Relaxed crystal structures

Ba3Y2Ge3O12 (Ia-3d), relaxed in r2SCAN:
{"group": "Ia-3d", "cell": {"a": 13.474}, "sites": [["Ba", "24c", 0.125, 0, 0.25], ["Y", "16a", 0, 0, 0], ["Ge", "24d", 0.375, 0, 0.25], ["O", "96h", 0.0435, 0.0457, 0.6567]]}

Ba2MgTeO6 (R-3m), relaxed in r2SCAN:
{"group": "R-3m", "cell": {"a": 5.822, "c": 28.671}, "sites": [["Ba", "6c", 0, 0, 0.1277], ["Ba", "6c", 0, 0, 0.2819], ["Mg", "6c", 0, 0, 0.404], ["Te", "3a", 0, 0, 0], ["Te", "3b", 0, 0, 0.5], ["O", "18h", 0.1522, 0.8478, 0.4592], ["O", "18h", 0.1771, 0.8229, 0.6279]]}

Ba2MgTeO6 (P-3m1), relaxed in r2SCAN:
{"group": "P-3m1", "cell": {"a": 5.8, "c": 14.23}, "sites": [["Ba", "2c", 0, 0, 0.2515], ["Ba", "2d", "1/3", "2/3", 0.1036], ["Ba", "2d", "1/3", "2/3", 0.4099], ["Mg", "1b", 0, 0, 0.5], ["Mg", "2d", "1/3", "2/3", 0.8544], ["Te", "1a", 0, 0, 0], ["Te", "2d", "1/3", "2/3", 0.66], ["O", "6i", 0.8432, 0.1568, 0.0781], ["O", "6i", 0.5152, 0.4848, 0.2551], ["O", "6i", 0.8259, 0.1741, 0.4155]]}
